Relaxed point defects in InGa7Sb8 (F-43m)

Each is one defect in a periodic cell, named by the atoms that it adds and removes. Nearby atoms may have rearranged, and its site needn't be the most stable one. Unless it was free, the lattice is the bulk crystal's, which may come from another functional.

Fe in place of one Ga atom (FeGa27In4Sb32, charge -3, atomic moments summing to 2.2 μB), loosely relaxed in r2SCAN+rVV10:
64
Lattice="0 12.3171 0 -12.3171 0 0 0 0 12.3171" pbc="T T T"
Ga -3.08 3.079 0.005
Ga -9.235 9.233 0.007
Ga -3.096 9.219 0.014
Sb -7.694 1.536 1.526
Sb -10.778 4.62 1.526
Sb -1.535 7.687 1.532
Sb -4.629 10.779 1.532
Sb -1.6 1.573 1.595
Sb -4.575 4.561 1.606
Sb -7.753 7.739 1.608
Sb -10.742 10.715 1.594
Ga -6.22 3.099 3.11
Ga -0.01 3.08 3.073
Ga -9.216 6.092 3.111
Ga -3.103 6.192 3.099
Ga -6.124 9.213 3.1
Ga -0.017 9.218 3.094
Ga -9.235 12.304 3.073
Ga -3.097 12.297 3.094
Sb -10.773 1.541 4.603
Sb -4.556 1.617 4.553
Sb -1.609 4.561 4.571
Sb -10.698 7.758 4.552
Sb -7.755 10.706 4.571
Sb -1.535 10.78 4.626
Sb -7.61 4.703 4.7
Sb -4.674 7.642 4.672
Ga -12.312 0.003 6.149
In -6.146 0.005 6.141
Ga -9.206 3.109 6.101
In -12.309 6.169 6.141
Fe -6.141 6.174 6.138
Ga -3.102 9.214 6.123
Ga -3.114 3.099 6.216
Ga -9.216 9.2 6.216
Sb -4.703 4.704 7.608
Sb -7.611 7.612 7.608
Sb -1.53 1.537 7.691
Sb -7.744 1.606 7.739
Sb -10.708 4.57 7.738
Sb -10.777 10.785 7.691
Sb -1.61 7.738 7.751
Sb -4.578 10.704 7.752
Ga -6.109 3.109 9.2
Ga 0.001 3.087 9.225
Ga -3.115 6.093 9.213
Ga -9.206 6.204 9.201
Ga -6.222 9.199 9.215
Ga -0.009 9.235 9.229
Ga -9.227 12.314 9.225
Ga -3.079 12.304 9.228
Sb -10.707 1.607 10.705
Sb -7.742 4.571 10.704
Sb -4.555 7.759 10.696
Sb -1.599 10.715 10.734
Sb -4.609 1.542 10.767
Sb -1.53 4.62 10.776
Sb -10.771 7.705 10.767
Sb -7.696 10.784 10.776
In -12.303 0.012 12.298
Ga -6.151 0.002 12.307
Ga -9.227 3.088 12.312
Ga -12.311 6.164 12.307
In -6.146 6.169 12.306

Fe in place of one Ga atom (FeGa27In4Sb32, charge -2, atomic moments summing to 2.8 μB), loosely relaxed in r2SCAN+rVV10:
64
Lattice="0 12.3171 0 -12.3171 0 0 0 0 12.3171" pbc="T T T"
Ga -3.088 9.227 0.002
Sb -7.695 1.537 1.528
Sb -10.778 4.62 1.529
Sb -1.549 7.683 1.542
Sb -4.632 10.766 1.542
Sb -1.596 1.581 1.592
Sb -4.568 4.561 1.601
Sb -7.753 7.745 1.602
Sb -10.732 10.719 1.592
Ga -6.201 3.098 3.098
Ga -0.001 3.082 3.074
Ga -9.216 6.111 3.099
Ga -3.11 6.191 3.108
Ga -6.124 9.206 3.108
Ga -0.011 9.228 3.08
Ga -9.232 12.315 3.073
Ga -3.086 12.303 3.081
Sb -10.779 1.535 4.612
Sb -4.561 1.605 4.557
Sb -1.602 4.561 4.564
Sb -10.71 7.754 4.557
Sb -7.753 10.713 4.565
Sb -1.548 10.766 4.628
Sb -7.631 4.681 4.67
Sb -4.693 7.622 4.691
In -6.151 0.003 6.147
Ga -9.212 3.104 6.101
In -12.314 6.165 6.147
Ga -3.11 9.205 6.123
Ga 0 12.314 6.146
Ga -3.101 3.099 6.197
Fe -6.174 6.142 6.166
Ga -9.215 9.214 6.196
Sb -4.675 4.683 7.624
Sb -7.632 7.64 7.626
Sb -1.533 1.537 7.692
Sb -7.741 1.612 7.738
Sb -10.704 4.574 7.738
Sb -10.778 10.781 7.692
Sb -1.604 7.744 7.752
Sb -4.571 10.712 7.751
Ga -9.221 0.007 9.217
Ga -12.307 3.093 9.218
Ga -6.103 3.104 9.207
Ga -3.102 6.108 9.212
Ga -9.21 6.209 9.208
Ga -6.205 9.214 9.212
Ga -0.002 9.235 9.228
Ga -3.079 12.312 9.228
Sb -10.711 1.602 10.709
Sb -7.737 4.575 10.7
Sb -4.562 7.752 10.703
Sb -1.595 10.719 10.729
Sb -4.615 1.536 10.774
Sb -1.533 4.617 10.776
Sb -10.778 7.699 10.775
Sb -7.697 10.782 10.776
In -12.305 0.009 12.303
Ga -9.219 3.096 12.302
Ga -3.08 3.082 12.316
In -6.149 6.165 12.311
Ga 0 6.165 12.312
Ga -9.232 9.234 12.315
Ga -6.149 12.315 12.312

Fe in place of one Ga atom (FeGa27In4Sb32, atomic moments summing to 4.2 μB), relaxed in r2SCAN+rVV10:
64
Lattice="0 12.3171 0 -12.3171 0 0 0 0 12.3171" pbc="T T T"
In -12.314 0.027 0.002
Ga -9.249 3.099 0.014
Ga -12.304 6.146 0.011
Sb -7.705 1.538 1.536
Sb -1.541 7.695 1.535
Sb -4.623 10.777 1.534
Sb -1.58 1.635 1.616
Sb -10.833 4.564 1.595
Sb -4.589 4.573 1.585
Sb -7.757 7.743 1.589
Sb -10.734 10.728 1.592
Ga -3.074 0.001 3.058
Fe -12.307 3.051 3.104
Ga -6.173 3.08 3.077
Ga -9.248 6.144 3.06
Ga -3.092 6.164 3.069
Ga -6.158 9.232 3.066
Ga -0.01 9.239 3.076
Ga -9.232 12.31 3.081
Sb -1.578 4.542 4.52
Sb -10.768 1.552 4.607
Sb -4.555 1.607 4.551
Sb -7.704 4.62 4.621
Sb -4.62 7.703 4.626
Sb -10.719 7.755 4.554
Sb -7.74 10.721 4.576
Sb -1.535 10.787 4.615
Ga -12.296 0.007 6.15
In -6.139 0.014 6.142
In -12.314 6.155 6.13
Ga -9.232 3.077 6.165
Ga -3.074 3.101 6.155
Ga -6.163 6.163 6.155
Ga -9.235 9.236 6.162
Ga -3.073 9.25 6.153
Sb -1.536 1.543 7.686
Sb -10.736 4.565 7.747
Sb -4.623 4.625 7.698
Sb -7.703 7.693 7.701
Sb -1.588 7.75 7.74
Sb -4.57 10.728 7.747
Sb -10.776 10.776 7.698
Sb -7.739 1.581 7.753
Ga -3.073 0.006 9.225
Ga -6.158 3.091 9.243
Ga -0.011 3.079 9.236
Ga -9.245 6.159 9.235
Ga -3.072 6.16 9.23
Ga -12.302 9.234 9.24
Ga -6.166 9.244 9.23
Ga -9.234 12.313 9.238
Sb -10.718 1.603 10.72
Sb -7.757 4.57 10.731
Sb -4.556 7.764 10.71
Sb -1.588 10.734 10.723
Sb -4.619 1.532 10.773
Sb -1.541 4.621 10.781
Sb -10.779 7.689 10.786
Sb -7.702 10.773 10.781
Ga -6.163 0.002 12.312
Ga -3.092 3.088 12.313
In -6.155 6.181 12.293
Ga -9.243 9.239 12.316
Ga -3.072 9.246 12.314

Fe in place of one Ga atom (FeGa27In4Sb32, charge +3, atomic moments summing to 3.5 μB), loosely relaxed in r2SCAN+rVV10:
64
Lattice="0 12.3171 0 -12.3171 0 0 0 0 12.3171" pbc="T T T"
In -12.313 0.04 0.01
Ga -9.236 3.102 0.018
Ga -12.298 6.152 0.009
Ga -3.062 9.251 0
Sb -7.701 1.539 1.535
Sb -1.538 7.696 1.534
Sb -4.62 10.783 1.529
Sb -10.845 4.556 1.598
Sb -4.598 4.562 1.588
Sb -7.769 7.746 1.589
Sb -10.744 10.72 1.596
Sb -1.585 1.666 1.663
Ga -3.094 6.185 3.041
Ga -9.229 0.009 3.058
Fe -12.293 3.052 3.117
Ga -6.171 3.081 3.086
Ga -9.239 6.141 3.059
Ga -6.135 9.242 3.058
Ga -0.003 9.24 3.087
Ga -3.07 12.313 3.075
Sb -1.6 4.508 4.495
Sb -10.78 1.533 4.619
Sb -4.569 1.598 4.557
Sb -7.705 4.62 4.618
Sb -10.72 7.745 4.553
Sb -4.624 7.691 4.629
Sb -7.762 10.711 4.567
Sb -1.542 10.779 4.623
In -6.142 0.011 6.145
In -12.313 6.145 6.117
Ga -3.072 9.246 6.148
Ga -9.232 3.092 6.151
Ga -3.072 3.089 6.168
Ga -6.16 6.161 6.151
Ga -9.23 9.232 6.165
Ga -12.297 12.314 6.164
Sb -1.544 1.531 7.693
Sb -4.622 4.628 7.692
Sb -7.697 7.69 7.696
Sb -1.594 7.747 7.74
Sb -4.578 10.714 7.749
Sb -10.772 10.773 7.7
Sb -7.755 1.584 7.756
Sb -10.742 4.558 7.752
Ga -3.08 0.008 9.225
Ga -6.137 3.098 9.235
Ga -0.004 3.079 9.239
Ga -9.238 6.179 9.226
Ga -3.064 6.163 9.227
Ga -12.291 9.241 9.239
Ga -6.167 9.245 9.231
Ga -9.226 12.313 9.243
Sb -10.72 1.602 10.726
Sb -7.771 4.564 10.721
Sb -4.554 7.766 10.709
Sb -1.599 10.736 10.725
Sb -4.621 1.528 10.779
Sb -1.539 4.624 10.778
Sb -10.785 7.686 10.787
Sb -7.697 10.777 10.783
Ga -6.157 0.009 12.313
Ga -3.087 3.108 12.295
In -6.145 6.189 12.284
Ga -9.235 9.252 12.299

Fe in place of one Ga atom (FeGa27In4Sb32, charge +2, atomic moments summing to 2.9 μB), loosely relaxed in r2SCAN+rVV10:
64
Lattice="0 12.3171 0 -12.3171 0 0 0 0 12.3171" pbc="T T T"
In -12.299 0.037 0.004
Ga -9.245 3.105 0.014
Ga -12.299 6.146 0.011
Sb -7.705 1.542 1.535
Sb -1.533 7.695 1.533
Sb -4.618 10.781 1.53
Sb -1.585 1.649 1.648
Sb -10.852 4.542 1.617
Sb -4.591 4.564 1.593
Sb -7.756 7.742 1.587
Sb -10.737 10.717 1.597
Ga -3.086 6.176 3.048
Ga -9.233 0.002 3.06
Fe -12.308 3.041 3.112
Ga -6.174 3.075 3.083
Ga -9.245 6.145 3.056
Ga -6.15 9.239 3.056
Ga -0.018 9.244 3.081
Ga -3.082 12.314 3.076
Sb -1.581 4.505 4.507
Sb -10.722 7.752 4.548
Sb -10.787 1.55 4.609
Sb -4.568 1.597 4.561
Sb -7.705 4.622 4.617
Sb -4.621 7.697 4.629
Sb -7.748 10.72 4.575
Sb -1.54 10.782 4.623
In -12.299 6.151 6.122
Ga -3.077 9.245 6.148
Ga -12.307 0.002 6.156
In -6.145 0.003 6.153
Ga -9.231 3.097 6.158
Ga -3.081 3.083 6.163
Ga -6.161 6.164 6.151
Ga -9.233 9.237 6.159
Sb -1.539 1.535 7.694
Sb -4.618 4.628 7.692
Sb -7.7 7.693 7.695
Sb -1.594 7.747 7.739
Sb -10.771 10.779 7.695
Sb -7.745 1.581 7.752
Sb -10.736 4.561 7.759
Sb -4.569 10.715 7.758
Ga -9.231 -0.001 9.237
Ga -3.078 0.01 9.228
Ga -6.149 3.102 9.235
Ga -0.018 3.077 9.232
Ga -9.235 6.176 9.233
Ga -3.069 6.162 9.227
Ga -12.288 9.241 9.234
Ga -6.17 9.245 9.23
Sb -10.719 1.61 10.721
Sb -7.756 4.57 10.729
Sb -4.551 7.766 10.709
Sb -1.595 10.735 10.726
Sb -4.622 1.528 10.777
Sb -1.534 4.625 10.78
Sb -10.78 7.687 10.788
Sb -7.7 10.778 10.783
Ga -6.161 0.006 12.312
Ga -3.089 3.109 12.296
In -6.147 6.189 12.285
Ga -9.235 9.242 12.301
Ga -3.068 9.249 12.314

Cr in place of one Ga atom (CrGa27In4Sb32, charge +3, atomic moments summing to 3.3 μB), loosely relaxed in r2SCAN+rVV10:
64
Lattice="0 12.3171 0 -12.3171 0 0 0 0 12.3171" pbc="T T T"
In -0.008 0.051 0.022
Ga -9.222 3.112 0.018
Ga -12.293 6.147 0.019
Sb -7.69 1.534 1.533
Sb -1.537 7.697 1.535
Sb -4.643 10.753 1.522
Sb -1.675 1.583 1.646
Sb -10.741 4.644 1.575
Sb -4.599 4.568 1.581
Sb -7.758 7.764 1.582
Sb -10.732 10.727 1.596
Ga -3.108 6.195 3.042
Ga -9.211 0.006 3.066
Ga -6.17 3.092 3.078
Cr -0.006 3.087 3.054
Ga -9.194 6.185 3.075
Ga -12.314 9.245 3.078
Ga -6.133 9.234 3.066
Ga -3.12 12.271 3.079
Sb -1.657 4.549 4.524
Sb -10.758 1.528 4.605
Sb -4.584 1.588 4.56
Sb -7.697 4.62 4.631
Sb -10.723 7.747 4.562
Sb -4.624 7.695 4.633
Sb -7.755 10.697 4.57
Sb -1.535 10.779 4.622
Ga -9.222 3.07 6.147
In -0.012 6.139 6.11
Ga -3.057 9.248 6.146
Ga -12.275 0.001 6.153
In -6.149 0.006 6.153
Ga -3.094 3.093 6.174
Ga -6.155 6.163 6.156
Ga -9.239 9.233 6.168
Sb -1.534 1.531 7.677
Sb -10.734 4.554 7.739
Sb -4.631 4.624 7.709
Sb -7.697 7.693 7.695
Sb -10.782 10.76 7.714
Sb -7.753 1.58 7.774
Sb -1.587 7.738 7.751
Sb -4.562 10.713 7.753
Ga -3.062 0.02 9.219
Ga -6.141 3.09 9.242
Ga 0 3.09 9.235
Ga -9.242 6.18 9.22
Ga -3.065 6.156 9.232
Ga -12.298 9.229 9.249
Ga -6.163 9.247 9.226
Ga -9.238 12.309 9.247
Sb -10.722 1.603 10.733
Sb -7.768 4.568 10.715
Sb -4.551 7.767 10.708
Sb -1.587 10.733 10.727
Sb -4.621 1.527 10.772
Sb -1.541 4.615 10.79
Sb -10.785 7.675 10.793
Sb -7.695 10.773 10.781
Ga -6.153 0.007 12.306
Ga -3.098 3.092 12.299
In -6.149 6.194 12.282
Ga -3.057 9.249 12.312
Ga -9.244 9.258 12.296

Cr in place of one Ga atom (CrGa27In4Sb32, charge +1, atomic moments summing to 3.3 μB), loosely relaxed in r2SCAN+rVV10:
64
Lattice="0 12.3171 0 -12.3171 0 0 0 0 12.3171" pbc="T T T"
In -12.313 0.047 0.015
Ga -9.22 3.115 0.002
Ga -12.289 6.163 -0.001
Ga -3.066 9.25 0.004
Sb -7.7 1.534 1.538
Sb -10.761 4.628 1.522
Sb -1.531 7.69 1.53
Sb -4.641 10.755 1.526
Sb -1.632 1.596 1.634
Sb -4.588 4.564 1.579
Sb -7.749 7.747 1.578
Sb -10.729 10.728 1.595
Ga -9.227 6.161 3.049
Ga -9.236 0.017 3.093
Ga -6.169 3.086 3.085
Cr -0.007 3.119 3.071
Ga -3.087 6.173 3.058
Ga -6.152 9.226 3.066
Ga -0.01 9.25 3.083
Ga -3.107 12.288 3.063
Sb -10.715 7.749 4.545
Sb -10.802 1.539 4.629
Sb -4.567 1.587 4.557
Sb -1.649 4.529 4.57
Sb -7.705 4.618 4.62
Sb -4.617 7.69 4.624
Sb -7.745 10.703 4.568
Sb -1.539 10.784 4.621
In -12.31 6.146 6.116
Ga -3.062 9.242 6.15
In -6.147 0.009 6.151
Ga -9.23 3.073 6.159
Ga -3.112 3.093 6.193
Ga -6.16 6.162 6.156
Ga -9.241 9.238 6.167
Ga -12.286 12.306 6.172
Sb -1.533 1.532 7.682
Sb -10.725 4.558 7.743
Sb -4.639 4.624 7.714
Sb -7.696 7.694 7.694
Sb -1.582 7.733 7.739
Sb -4.559 10.713 7.742
Sb -10.779 10.754 7.717
Sb -7.742 1.577 7.76
Ga -9.241 0 9.244
Ga -3.068 0.017 9.225
Ga -6.153 3.094 9.248
Ga -0.01 3.089 9.234
Ga -9.241 6.178 9.231
Ga -3.068 6.159 9.233
Ga -12.299 9.229 9.25
Ga -6.162 9.251 9.23
Sb -10.717 1.609 10.721
Sb -7.752 4.567 10.708
Sb -4.548 7.765 10.706
Sb -1.587 10.729 10.724
Sb -4.619 1.528 10.772
Sb -1.537 4.619 10.783
Sb -10.775 7.693 10.781
Sb -7.701 10.774 10.777
Ga -6.161 0.006 12.313
Ga -3.086 3.09 12.309
In -6.149 6.187 12.286
Ga -9.238 9.251 12.313

Cr in place of one Ga atom (CrGa27In4Sb32, charge -1, atomic moments summing to 3.2 μB), loosely relaxed in r2SCAN+rVV10:
64
Lattice="0 12.3171 0 -12.3171 0 0 0 0 12.3171" pbc="T T T"
Ga -9.239 3.115 0.018
Ga -12.287 6.14 0.017
Ga -9.261 9.255 0
In -0.022 0.082 0.051
Sb -7.704 1.53 1.543
Sb -1.539 7.698 1.531
Sb -4.637 10.759 1.53
Sb -1.671 1.664 1.62
Sb -10.8 4.597 1.559
Sb -4.615 4.597 1.56
Sb -7.77 7.762 1.587
Sb -10.736 10.756 1.602
Ga -9.242 6.137 3.044
Ga -3.098 12.307 3.046
Cr -12.311 3.032 3.135
Ga -6.167 3.083 3.074
Ga -3.121 6.183 3.059
Ga -6.155 9.217 3.065
Ga -0.007 9.243 3.076
Ga -9.199 12.289 3.121
Sb -1.672 4.546 4.492
Sb -10.717 1.516 4.64
Sb -4.565 1.596 4.559
Sb -7.704 4.615 4.628
Sb -10.718 7.746 4.552
Sb -4.619 7.715 4.623
Sb -7.716 10.69 4.583
Sb -1.522 10.809 4.612
In -0.02 6.109 6.079
Ga -3.052 9.255 6.139
Ga -12.254 0.002 6.155
In -6.137 0.001 6.157
Ga -9.201 3.038 6.184
Ga -3.096 3.111 6.161
Ga -6.155 6.161 6.152
Ga -9.24 9.226 6.169
Sb -1.522 1.548 7.663
Sb -10.735 4.556 7.721
Sb -4.634 4.623 7.712
Sb -7.696 7.69 7.702
Sb -1.569 7.741 7.722
Sb -10.779 10.752 7.722
Sb -7.719 1.574 7.783
Sb -4.544 10.726 7.75
Ga -3.051 0.02 9.219
Ga -0.007 3.081 9.231
Ga -9.259 6.157 9.221
Ga -3.062 6.159 9.219
Ga -6.153 9.244 9.231
Ga -9.241 12.305 9.249
Ga -6.154 3.091 9.253
Ga -12.3 9.222 9.252
Sb -10.718 1.607 10.729
Sb -7.765 4.571 10.712
Sb -4.543 7.765 10.71
Sb -1.569 10.754 10.733
Sb -4.619 1.534 10.759
Sb -1.541 4.625 10.778
Sb -10.784 7.688 10.787
Sb -7.697 10.773 10.784
Ga -6.156 0.006 12.313
Ga -3.119 3.096 12.295
In -6.186 6.2 12.276
Ga -3.06 9.255 12.313

Cr in place of one Ga atom (CrGa27In4Sb32, charge -3, atomic moments summing to 3.2 μB), relaxed in r2SCAN+rVV10:
64
Lattice="0 12.3171 0 -12.3171 0 0 0 0 12.3171" pbc="T T T"
Ga -3.085 3.079 0.008
Ga -9.236 9.23 0.007
Ga -3.097 9.218 0.009
Sb -7.695 1.523 1.511
Sb -10.788 4.621 1.51
Sb -1.535 7.689 1.53
Sb -4.623 10.782 1.529
Sb -1.6 1.576 1.595
Sb -4.578 4.564 1.604
Sb -7.751 7.738 1.603
Sb -10.74 10.713 1.596
Ga -6.222 3.075 3.078
Ga -0.008 3.08 3.074
Ga -9.238 6.094 3.08
Ga -3.094 6.194 3.09
Ga -6.119 9.222 3.085
Ga -0.019 9.215 3.097
Ga -9.237 12.304 3.074
Ga -3.098 12.299 3.097
Sb -10.79 1.524 4.606
Sb -4.555 1.629 4.55
Sb -7.686 4.628 4.613
Sb -1.603 4.565 4.569
Sb -4.63 7.686 4.627
Sb -10.685 7.761 4.55
Sb -7.749 10.71 4.567
Sb -1.534 10.781 4.624
In -6.143 0.013 6.138
Ga -9.229 3.086 6.1
In -12.301 6.173 6.139
Ga -3.093 9.222 6.119
Ga -0.003 12.309 6.146
Ga -3.079 3.075 6.211
Cr -6.161 6.155 6.164
Ga -9.236 9.234 6.212
Sb -1.517 1.523 7.691
Sb -7.743 1.612 7.736
Sb -10.704 4.571 7.736
Sb -4.607 4.627 7.683
Sb -7.687 7.706 7.685
Sb -1.604 7.74 7.747
Sb -4.577 10.71 7.748
Sb -10.788 10.797 7.692
Ga -9.227 0 9.225
Ga -12.315 3.086 9.224
Ga -6.108 3.091 9.217
Ga -3.08 6.096 9.236
Ga -9.225 6.206 9.219
Ga -6.218 9.234 9.238
Ga -0.007 9.233 9.231
Ga -3.083 12.306 9.231
Sb -10.703 1.612 10.701
Sb -7.737 4.577 10.697
Sb -4.553 7.76 10.683
Sb -1.597 10.718 10.732
Sb -4.615 1.531 10.782
Sb -1.518 4.618 10.789
Sb -10.785 7.7 10.782
Sb -7.696 10.797 10.789
In -12.301 0.014 12.299
Ga -9.224 3.09 12.306
In -6.142 6.173 12.299
Ga -0.004 6.167 12.316
Ga -6.146 12.311 12.315

Cr in place of one Ga atom (CrGa27In4Sb32, charge -2, atomic moments summing to 3.7 μB), relaxed in r2SCAN+rVV10:
64
Lattice="0 12.3171 0 -12.3171 0 0 0 0 12.3171" pbc="T T T"
Ga -3.083 3.078 0.001
Ga -9.237 9.232 0.001
Ga -3.091 9.223 0.003
Sb -7.704 1.521 1.509
Sb -10.793 4.611 1.511
Sb -1.544 7.682 1.537
Sb -4.633 10.769 1.538
Sb -1.6 1.579 1.595
Sb -4.572 4.56 1.604
Sb -7.754 7.742 1.603
Sb -10.737 10.716 1.594
Ga -6.211 3.071 3.068
Ga -0.002 3.076 3.075
Ga -9.242 6.103 3.068
Ga -3.099 6.193 3.097
Ga -6.123 9.215 3.097
Ga -0.012 9.224 3.084
Ga -9.238 12.311 3.074
Ga -3.091 12.302 3.084
Sb -10.79 1.524 4.614
Sb -4.563 1.609 4.558
Sb -7.683 4.63 4.596
Sb -1.604 4.558 4.565
Sb -4.639 7.675 4.639
Sb -10.704 7.751 4.558
Sb -7.755 10.712 4.566
Sb -1.543 10.771 4.628
In -6.151 0.001 6.148
Ga -9.22 3.094 6.088
In -12.315 6.164 6.147
Ga -3.099 9.217 6.121
Ga -0.004 12.31 6.143
Ga -3.07 3.071 6.202
Cr -6.171 6.148 6.177
Ga -9.242 9.244 6.202
Sb -1.516 1.521 7.698
Sb -7.736 1.623 7.731
Sb -10.694 4.578 7.73
Sb -4.593 4.627 7.684
Sb -7.689 7.722 7.686
Sb -10.792 10.798 7.698
Sb -1.604 7.745 7.753
Sb -4.57 10.712 7.753
Ga -9.217 0.018 9.212
Ga -12.297 3.097 9.213
Ga -6.094 3.096 9.215
Ga -3.069 6.105 9.238
Ga -9.22 6.218 9.215
Ga -6.209 9.245 9.24
Ga -0.001 9.234 9.233
Ga -3.079 12.312 9.234
Sb -10.711 1.603 10.708
Sb -7.733 4.581 10.688
Sb -4.565 7.749 10.698
Sb -1.597 10.716 10.732
Sb -4.618 1.527 10.784
Sb -1.516 4.609 10.791
Sb -10.786 7.696 10.784
Sb -7.706 10.799 10.791
In -12.307 0.009 12.303
Ga -9.216 3.099 12.291
In -6.15 6.164 12.311
Ga -0.003 6.168 12.314
Ga -6.146 12.311 12.315

Cr in place of one Ga atom (CrGa27In4Sb32, atomic moments summing to 2.7 μB), loosely relaxed in r2SCAN+rVV10:
64
Lattice="0 12.3171 0 -12.3171 0 0 0 0 12.3171" pbc="T T T"
In -12.313 0.046 0.015
Sb -7.705 1.536 1.538
Sb -10.764 4.631 1.523
Sb -1.535 7.694 1.533
Sb -4.64 10.756 1.529
Sb -1.621 1.606 1.645
Sb -4.589 4.569 1.583
Sb -7.749 7.752 1.583
Sb -10.73 10.733 1.596
Ga -9.228 6.154 3.049
Ga -9.237 0.003 3.09
Ga -6.171 3.074 3.08
Cr -0.001 3.123 3.078
Ga -3.091 6.166 3.059
Ga -6.161 9.223 3.064
Ga -0.012 9.244 3.079
Ga -3.106 12.286 3.059
Sb -10.714 7.753 4.547
Sb -10.807 1.537 4.624
Sb -4.561 1.595 4.557
Sb -1.637 4.539 4.569
Sb -7.704 4.617 4.621
Sb -4.618 7.698 4.623
Sb -7.737 10.715 4.573
Sb -1.539 10.785 4.621
In -6.146 0.011 6.148
In -12.308 6.149 6.12
Ga -9.237 3.068 6.155
Ga -3.107 3.09 6.186
Ga -6.16 6.158 6.153
Ga -9.237 9.236 6.161
Ga -3.071 9.241 6.152
Ga -12.291 12.299 6.171
Sb -1.535 1.534 7.686
Sb -10.729 4.561 7.743
Sb -4.636 4.625 7.713
Sb -7.698 7.694 7.695
Sb -1.583 7.745 7.741
Sb -4.562 10.726 7.747
Sb -10.775 10.757 7.716
Sb -7.74 1.582 7.759
Ga -3.069 0.006 9.23
Ga -6.159 3.093 9.247
Ga -0.012 3.077 9.23
Ga -9.239 6.164 9.229
Ga -3.069 6.155 9.229
Ga -12.296 9.225 9.249
Ga -6.163 9.247 9.226
Ga -9.239 12.312 9.24
Sb -10.715 1.61 10.721
Sb -7.744 4.577 10.719
Sb -4.548 7.766 10.705
Sb -1.581 10.736 10.728
Sb -4.619 1.533 10.774
Sb -1.537 4.62 10.782
Sb -10.77 7.694 10.779
Sb -7.699 10.776 10.779
Ga -6.162 0.003 12.314
Ga -9.225 3.11 12.315
Ga -3.086 3.087 12.313
Ga -12.294 6.16 12.311
In -6.15 6.188 12.289
Ga -9.241 9.243 12.311
Ga -3.068 9.247 12.314

Cr in place of one Ga atom (CrGa27In4Sb32, charge +2, atomic moments summing to 3.9 μB), relaxed in r2SCAN+rVV10:
64
Lattice="0 12.3171 0 -12.3171 0 0 0 0 12.3171" pbc="T T T"
Sb -7.7 1.534 1.531
Sb -10.781 4.615 1.531
Sb -1.532 7.7 1.526
Sb -4.615 10.783 1.527
Sb -1.595 1.59 1.591
Sb -4.566 4.564 1.602
Sb -7.752 7.749 1.602
Sb -10.725 10.72 1.592
Ga -9.228 0.01 3.07
Ga -12.304 3.086 3.07
Ga -6.166 3.086 3.079
Ga -9.229 6.148 3.079
Ga -3.065 6.2 3.061
Ga -6.113 9.247 3.062
Ga -0.002 9.245 3.065
Ga -3.07 12.312 3.065
Sb -10.799 1.516 4.613
Sb -4.564 1.588 4.557
Sb -7.717 4.596 4.643
Sb -1.603 4.564 4.559
Sb -4.611 7.701 4.61
Sb -10.726 7.751 4.557
Sb -7.75 10.71 4.558
Sb -1.533 10.782 4.611
In -6.152 0.005 6.15
Ga -9.255 3.058 6.128
In -12.31 6.164 6.149
Ga -3.065 9.249 6.114
Ga -0.002 12.311 6.143
Ga -3.082 3.085 6.157
Cr -6.157 6.162 6.153
Ga -9.229 9.233 6.157
Sb -1.537 1.534 7.694
Sb -4.644 4.598 7.712
Sb -7.718 7.672 7.714
Sb -4.563 10.71 7.749
Sb -10.781 10.776 7.694
Sb -7.761 1.591 7.757
Sb -10.723 4.554 7.755
Sb -1.605 7.75 7.75
Ga -3.073 0.01 9.226
Ga -6.128 3.06 9.249
Ga -0.004 3.083 9.228
Ga -3.083 6.149 9.227
Ga -9.254 6.185 9.249
Ga -12.304 9.24 9.226
Ga -6.164 9.233 9.226
Ga -9.232 12.31 9.229
Sb -10.722 1.593 10.716
Sb -7.758 4.557 10.717
Sb -4.564 7.751 10.722
Sb -1.595 10.718 10.72
Sb -4.615 1.518 10.794
Sb -1.538 4.615 10.779
Sb -10.795 7.698 10.794
Sb -7.7 10.777 10.778
In -12.307 0.008 12.302
Ga -9.231 3.084 12.312
Ga -3.075 3.087 12.305
In -6.153 6.163 12.306
Ga -0.001 6.168 12.314
Ga -9.228 9.24 12.304
Ga -3.071 9.244 12.314
Ga -6.146 12.314 12.314
